Relaxed crystal structures

MnFeGa2 (R-3m), relaxed in r2SCAN:
{"group": "R-3m", "cell": {"a": 12.646, "c": 15.562}, "sites": [["Mn", "3a", 0, 0, 0], ["Fe", "3b", 0, 0, 0.5], ["Ga", "6c", 0, 0, 0.25], ["Fe", "18h", 0.9268, 0.0732, 0.1245], ["Fe", "18h", 0.9263, 0.0737, 0.6241], ["Ga", "18h", 0.8854, 0.1146, 0.9616], ["Ga", "18h", 0.8843, 0.1157, 0.459], ["Mn", "18h", 0.8831, 0.1169, 0.2859], ["Mn", "18h", 0.8829, 0.1171, 0.7869], ["Ga", "18f", 0.3842, 0, 0], ["Ga", "18g", 0.3837, 0, 0.5]]}

MnFeGa2 (P-1), relaxed in r2SCAN:
{"group": "P-1", "cell": {"a": 8.502, "b": 8.692, "c": 10.028, "alpha": 90.47, "beta": 89.94, "gamma": 89.89}, "sites": [["Mn", "1a", 0, 0, 0], ["Fe", "1b", 0, 0, 0.5], ["Fe", "1c", 0, 0.5, 0], ["Fe", "1d", 0.5, 0, 0], ["Mn", "1e", 0.5, 0.5, 0], ["Mn", "1f", 0.5, 0, 0.5], ["Fe", "1g", 0, 0.5, 0.5], ["Fe", "1h", 0.5, 0.5, 0.5], ["Fe", "2i", -0.0013, -0.0011, 0.2531], ["Fe", "2i", 0.4982, -0.0014, 0.2472], ["Fe", "2i", -0.0024, 0.4986, 0.2519], ["Fe", "2i", 0.4991, 0.5013, 0.2506], ["Mn", "2i", 0.247, 0.2379, 0.1307], ["Mn", "2i", 0.246, 0.2433, 0.6122], ["Ga", "2i", 0.5574, 0.2477, 0.1314], ["Ga", "2i", 0.9431, 0.2497, 0.1242], ["Ga", "2i", 0.2413, 0.5682, 0.1299], ["Ga", "2i", 0.2431, 0.9215, 0.1287], ["Ga", "2i", 0.5557, 0.2499, 0.6138], ["Ga", "2i", 0.9435, 0.2519, 0.6237], ["Ga", "2i", 0.2514, 0.5824, 0.6249], ["Ga", "2i", 0.2519, 0.915, 0.6282], ["Ga", "2i", 0.7551, 0.5678, 0.1285], ["Ga", "2i", 0.7538, 0.9303, 0.1283], ["Ga", "2i", 0.7518, 0.5724, 0.6251], ["Ga", "2i", 0.751, 0.9294, 0.6265], ["Ga", "2i", 0.5019, 0.7499, 0.1307], ["Mn", "2i", 0.9936, 0.7468, 0.1286], ["Mn", "2i", 0.512, 0.7485, 0.6294], ["Mn", "2i", 0.9942, 0.7504, 0.6252]]}

MnFeGa2 (I-4m2), relaxed in r2SCAN:
{"group": "I-4m2", "cell": {"a": 3.656, "c": 8.035}, "sites": [["Mn", "2a", 0, 0, 0], ["Fe", "2c", 0, 0.5, 0.25], ["Ga", "2b", 0, 0, 0.5], ["Ga", "2d", 0, 0.5, 0.75]]}

MnFeGa2 (Pmmn), relaxed in r2SCAN:
{"group": "Pmmn", "origin": 2, "cell": {"a": 4.304, "b": 5.472, "c": 4.565}, "sites": [["Mn", "2a", 0.25, 0.25, 0.8337], ["Fe", "2b", 0.25, 0.75, 0.8283], ["Ga", "4e", 0.25, 0.0009, 0.3175]]}

MnFeGa2 (I4/mmm), relaxed in r2SCAN:
{"group": "I4/mmm", "cell": {"a": 3.78, "c": 15.007}, "sites": [["Mn", "4e", 0, 0, 0.1238], ["Fe", "4e", 0, 0, 0.3748], ["Ga", "4c", 0, 0.5, 0], ["Ga", "4d", 0, 0.5, 0.25]]}
